Relaxed surfaces of BaSi4O9 (P-6c2)

Miller indices refer to the conventional cell with roughly a = 6.5 Å, c = 9.4 Å. A slab's termination, or an adsorbate's site, needn't be the most stable one. Unless it was free, the lattice is the bulk crystal's, which may come from another functional.

A (10-12) slab (6 Ba, 54 O and 24 Si atoms), relaxed in r2SCAN with the first 30 atoms held:
84
Lattice="6.5108 0 0 0 14.6656 0 0 0 27.8863" pbc="T T F"
O 3.968 4.892 11.943
O 5.798 12.225 11.943
O 1.79 3.89 12.777
O 1.466 11.223 12.777
Si 3.659 1.463 13.051
Si 6.107 8.796 13.051
O 2.146 0.974 13.458
Si 3.255 4.549 13.534
O 2.542 6.176 13.487
O 1.11 8.307 13.458
Si 0 11.882 13.534
O 0.713 13.508 13.487
O 4.008 2.94 13.566
O 5.758 10.273 13.566
O 4.727 0.492 13.858
O 5.04 7.825 13.858
O 4.721 5.173 14.32
O 5.045 12.506 14.32
Si 1.669 7.11 14.453
Si 1.586 14.443 14.453
Ba 0 3.104 14.735
Ba 3.255 10.437 14.735
Si 5.245 6.573 14.9
Si 4.521 13.906 14.9
O 2.503 4.224 15.11
O 0.362 6.347 15.087
O 0.753 11.556 15.11
O 2.894 13.68 15.087
O 0.713 0.557 15.548
O 2.542 7.889 15.548
O 0.706 5.506 7.91
O 2.549 12.839 7.91
Si 0.28 6.047 9.259
Si 2.976 13.38 9.259
O 2.884 0.43 9.432
O 0.371 7.763 9.432
O 4.143 3.113 9.779
O 5.623 10.446 9.779
O 5.28 5.621 9.916
O 4.486 12.954 9.916
Si 3.191 1.839 10.169
Si 0.065 9.172 10.169
O 1.769 2.548 10.525
O 1.486 9.881 10.525
O 1.291 5.395 10.553
O 1.965 12.728 10.553
Si 4.846 4.27 10.735
Si 4.92 11.603 10.735
Ba 3.199 7.298 11.161
Ba 0.056 14.631 11.161
Si 1.207 3.922 11.285
Si 2.048 11.255 11.285
O 6.14 3.519 11.382
O 3.626 10.851 11.382
O 3.973 1.233 11.493
O 5.793 8.566 11.493
O 4.673 6.915 16.344
O 5.093 14.248 16.344
O 4.403 3.528 16.746
Si 2.946 4.238 16.658
O 5.363 10.861 16.746
Si 0.31 11.571 16.658
Si 0.089 0.105 17.059
Si 3.167 7.437 17.059
O 2.779 5.729 17.32
O 0.477 13.062 17.32
O 5.938 1.619 17.419
O 1.855 3.235 17.388
O 3.828 8.952 17.419
O 1.401 10.568 17.388
O 1.412 0.49 18.073
Si 4.873 2.629 18.102
O 1.843 7.823 18.073
Si 4.893 9.962 18.102
O 3.631 1.677 18.532
O 6.135 9.009 18.532
Si 2.023 1.951 18.557
Si 1.233 9.284 18.557
O 5.343 3.704 19.147
O 4.423 11.037 19.147
Ba 0.863 4.92 19.481
Ba 2.392 12.253 19.481
O 1.512 2.597 19.89
O 1.743 9.93 19.89

A (11-22) slab (8 Ba, 72 O and 32 Si atoms), relaxed in r2SCAN with the first 50 atoms held:
112
Lattice="11.277 0 0 0 11.4149 0 0 0 28.3186" pbc="T T F"
Si 7.333 11.391 11.817
O 3.736 3.976 11.925
O 3.736 9.499 12.191
O 1.058 5.28 12.397
Si 4.442 10.899 12.525
O 6.07 10.781 12.694
O 10.678 0.9 12.836
Ba 1.879 2.131 12.822
Si 9.397 2.131 12.822
O 8.14 3.385 12.777
O 10.678 3.362 12.809
Si 3.759 7.839 12.822
Ba 7.518 7.839 12.822
Si 10.779 10.716 12.788
O 8.14 0.877 12.868
Si 10.779 4.961 12.856
O 6.07 4.896 12.951
Si 4.442 4.778 13.12
O 1.058 10.397 13.248
O 3.736 6.178 13.454
O 3.736 0.286 13.72
Si 7.333 4.286 13.828
O 9.787 9.97 13.862
O 2.501 8.234 14.013
O 5.04 8.256 13.98
O 8.14 5.587 14.306
O 10.678 5.564 14.338
O 4.148 3.85 14.456
Si 1.695 9.534 14.491
O 9.375 2.119 14.599
O 9.375 7.642 14.865
O 6.697 3.423 15.071
Si 10.08 9.042 15.199
O 0.432 8.925 15.368
Si 3.759 0.274 15.496
Ba 7.518 0.274 15.496
O 2.501 1.528 15.45
O 5.04 1.505 15.483
Si 5.141 3.104 15.53
Ba 1.879 5.982 15.496
Si 9.397 5.982 15.496
Si 5.141 8.859 15.462
O 2.501 10.436 15.542
O 5.04 10.458 15.51
O 0.432 3.039 15.625
Si 10.08 2.922 15.793
O 6.697 8.54 15.922
O 9.375 4.321 16.128
O 9.375 9.844 16.394
Si 1.695 2.43 16.502
O 2.263 0.843 8.322
O 5.105 0.059 8.807
O 11.137 2.148 8.801
O 4.128 7.603 8.948
Ba 3.168 9.96 9.083
Si 1.48 1.819 9.228
O 9.07 5.661 9.429
O 9.846 11.153 9.509
O 4.953 5.053 9.804
O 4.876 2.631 9.923
O 2.345 3.108 9.864
Si 5.167 1.014 10.027
Si 10.527 1.211 10.012
Ba 7.536 3.802 10.057
Si 4.249 6.568 10.094
O 9.443 8.194 10.102
Si 3.787 3.885 10.246
O 0.335 6.635 10.189
O 2.785 5.59 10.284
Si 9.979 6.574 10.31
Si 9.525 9.798 10.391
O 0.809 1.012 10.609
O 6.707 0.971 10.695
O 9.47 1.998 10.968
O 4.158 0.482 11.246
Si 1.583 6.297 11.179
O 8.11 10.095 11.199
O 10.723 9.868 11.449
O 4.846 7.179 11.523
O 2.347 7.573 11.714
O 9.824 5.966 11.896
O 4.186 7.855 16.423
O 7.985 6.247 16.605
O 10.485 6.641 16.796
O 5.085 3.953 16.87
O 9.797 1.923 17.072
O 2.471 3.725 17.12
Si 7.221 7.523 17.139
O 3.831 0.408 17.35
O 1.068 1.434 17.623
O 6.447 1.394 17.71
Si 3.887 4.022 17.927
Si 4.34 7.247 18.009
O 8.424 8.231 18.035
O 5.974 7.185 18.13
Si 9.426 9.935 18.072
O 3.804 5.626 18.216
Si 9.888 7.253 18.225
Si 4.888 1.194 18.306
Si 10.805 1.392 18.292
Ba 1.898 10.018 18.262
O 10.514 11.189 18.395
O 10.591 8.768 18.514
O 7.984 10.712 18.455
O 4.207 2.667 18.809
O 3.431 8.159 18.89
Si 7.118 0.586 19.091
Ba 8.807 3.86 19.236
O 9.767 6.217 19.371
O 5.498 0.258 19.518
O 10.743 2.347 19.512
O 7.901 1.562 19.996

A (10-11) slab (6 Ba, 54 O and 24 Si atoms), relaxed in r2SCAN with the first 32 atoms held:
84
Lattice="6.5108 0 0 3.2554 10.9409 0 0 0 29.8075" pbc="T T F"
O 2.146 3.666 12.243
Ba 6.511 6.098 12.748
O 2.503 7.278 12.732
O 4.727 3.343 12.78
O 0.713 1.663 12.973
O 4.721 10.212 13.055
Si 6.511 0.143 13.553
Si 1.586 2.864 13.577
O 5.045 0.991 14.09
Si 2.852 8.011 14.114
O 9.014 9.576 14.114
Si 4.521 2.504 14.176
O 2.894 2.353 14.427
O 7.224 3.961 14.354
O 4.365 7.683 14.659
O 0.753 0.355 15.148
O 8.295 7.361 15.196
Ba 6.511 10.115 15.164
O 5.798 5.681 15.389
O 5.045 3.289 15.471
Si 6.511 4.161 15.969
Si 4.925 6.881 15.993
Si 0.403 1.088 16.53
O 7.263 2.652 16.53
O 7.976 5.009 16.506
Si 1.99 6.521 16.592
O 3.617 6.37 16.843
O 5.798 7.978 16.77
O 5.401 0.76 17.075
O 1.471 0.437 17.612
Ba 3.255 3.192 17.58
O 5.758 4.372 17.564
Ba 3.121 8.55 7.747
O 4.405 2.195 7.939
O 5.43 9.872 7.903
O 8.191 6.507 8.004
O 4.088 4.53 8.632
Si 3.264 2.92 8.803
O 2.241 1.461 8.907
O 1.794 3.879 8.989
Si 5.875 10.821 9.073
Si 7.945 5.505 9.182
Ba 6.288 1.998 9.547
Si 4.755 5.536 9.624
O 4.136 7.03 9.592
O 6.355 5.395 9.712
O 7.44 10.647 9.723
O 3.801 2.743 10.432
O 4.943 10.363 10.405
O 8.932 8.692 10.45
O 2.014 6.119 10.645
Si 3.148 7.321 11.041
Si 8.056 9.922 11.059
O 4.311 5.199 11.243
Si 3.651 3.751 11.64
O 4.609 7.959 11.746
Si 5.199 9.479 11.717
O 6.823 9.268 11.944
O 8.985 10.887 11.928
O 7.088 9.76 17.819
O 7.995 7.35 17.911
Si 6.479 8.142 18.382
Si 8.055 10.896 18.386
O 4.827 8.807 18.724
Si 4.424 10.343 18.829
Si 6.124 5.027 18.978
O 5.888 6.605 19.047
O 9.352 10.345 19.196
O 4.014 1.084 19.277
O 7.583 4.521 19.655
O 4.852 4.397 19.867
O 7.047 8.654 20.024
O 5.279 10.778 20.136
Ba 3.198 7.396 20.25
Si 3.255 1.112 20.8
O 1.935 2.193 20.754
Si 6.031 9.463 21.04
Si 1.47 3.727 21.076
Si 4.725 3.688 21.32
O 4.386 2.151 21.503
O 2.992 4.369 21.595
O 4.924 8.577 21.696
O 6.411 3.815 21.811
O 6.843 10.729 21.764

A (11-23) slab (10 Ba, 90 O and 40 Si atoms), relaxed in r2SCAN with the first 72 atoms held:
140
Lattice="11.277 0 0 5.6385 13.5384 0 0 0 29.7522" pbc="T T F"
O 1.058 0.974 12.114
O 8.14 2.907 12.116
O 5.04 9.559 12.228
O 13.778 9.588 12.201
Ba 1.879 4.145 12.319
Si 9.397 4.145 12.319
O 8.14 12.241 12.436
O 10.678 12.269 12.409
O 8.14 5.383 12.521
O 10.678 5.354 12.549
O 12.335 7.316 12.523
O 9.787 0.434 12.632
O 3.736 2.159 12.834
Si 10.779 6.913 12.911
O 6.07 6.83 12.991
Si 4.442 6.682 13.133
O 15.013 11.492 13.155
Si 7.333 13.421 13.162
Ba 7.518 9.74 13.446
Si 15.036 9.74 13.446
Si 7.333 6.059 13.73
O 3.736 7.988 13.737
Si 15.719 12.799 13.759
O 6.07 12.651 13.901
Si 10.779 12.568 13.981
O 9.375 3.783 14.058
O 5.04 0.587 14.343
O 4.148 5.508 14.26
O 2.501 0.559 14.37
O 12.335 12.164 14.368
O 8.14 7.24 14.455
O 10.678 7.211 14.483
Si 3.759 1.797 14.573
Ba 7.518 1.797 14.573
O 5.04 9.921 14.664
O 13.778 9.892 14.691
O 2.501 3.035 14.776
O 5.04 3.006 14.803
O 6.697 4.968 14.778
O 9.787 11.624 14.886
O 15.013 13.349 15.089
O 11.709 4.481 15.245
Si 5.141 4.564 15.165
Si 10.08 4.333 15.387
O 9.375 9.144 15.409
Si 12.972 11.072 15.416
Si 9.397 7.392 15.7
Ba 13.156 7.392 15.7
Si 1.695 3.711 15.985
O 9.375 5.64 15.991
Si 10.08 10.45 16.013
Si 5.141 10.219 16.235
O 11.709 10.302 16.156
O 3.736 1.435 16.312
O 9.787 3.159 16.514
O 6.697 9.816 16.623
O 13.778 11.749 16.625
O 5.04 11.777 16.597
O 2.501 4.891 16.71
O 5.04 4.863 16.737
Ba 7.518 12.987 16.828
Si 15.036 12.987 16.828
O 8.14 7.544 16.946
O 10.678 7.572 16.918
O 8.14 0.686 17.03
O 12.335 2.62 17.032
O 10.678 0.658 17.058
O 4.148 9.276 17.141
O 9.375 11.001 17.343
Si 10.779 2.216 17.42
O 6.07 2.133 17.5
Si 4.442 1.985 17.642
O 5.114 3.489 7.959
Si 4.867 3.909 9.401
O 4.199 5.534 9.419
O 7.817 1.938 9.627
Ba 14.32 13.17 9.569
O 9.038 8.332 9.705
O 15.281 10.652 9.78
Ba 7.305 6.584 10.04
O 10.611 0.867 10.13
O 4.77 8.045 10.194
Si 3.721 6.778 10.288
O 13.573 7.565 10.267
O 3.88 2.966 10.413
O 6.264 4.055 10.4
O 11.591 9.182 10.68
O 3.819 0.206 10.776
Si 7.112 2.637 10.825
Si 9.95 9.066 10.76
Si 4.332 9.561 10.797
O 9.411 10.68 10.873
Si 4.332 1.706 11.398
Si 9.431 12.238 11.442
O 5.95 1.66 11.489
Si 12.823 8.47 11.457
Si 10.771 1.328 11.613
O 10.614 3.028 11.787
O 3.77 6.122 11.788
O 9.819 8.059 12.125
O 3.814 6.746 17.655
Si 7.279 8.691 17.707
Si 3.637 5.05 17.894
Si 7.221 1.178 18.235
Ba 7.643 5.237 18.178
O 3.902 3.37 18.289
O 6.043 7.83 18.321
Si 4.406 8.133 18.324
Si 10.697 7.64 18.57
O 15.09 12.809 18.619
O 4.087 0.725 18.671
O 10.602 2.707 18.903
O 12.256 7.222 18.926
O 8.11 9.349 18.88
Si 9.289 10.57 18.988
O 12.183 13.516 19.038
O 10.489 9.197 19.101
O 7.975 2.313 19.161
O 9.775 6.399 19.206
O 0.745 0.196 19.277
O 2.848 5.248 19.345
O 7.959 11.646 19.42
O 10.411 11.68 19.618
O 3.799 8.625 19.66
Si 10.7 13.3 19.727
Si 16.089 13.308 19.76
Si 9.397 2.509 19.96
Si 12.92 6.116 20.064
O 11.714 5.023 20.312
Si 7.035 12.584 20.383
O 9.785 1.063 20.621
O 9.273 4.015 20.558
Si 10.172 5.487 20.684
O 5.444 12.117 20.708
Ba 13.061 9.294 20.794
O 4.953 0.491 21.109
Ba 3.015 1.943 21.173
O 13.308 6.958 21.32
O 7.746 13.316 21.564
O 9.824 6.326 21.91
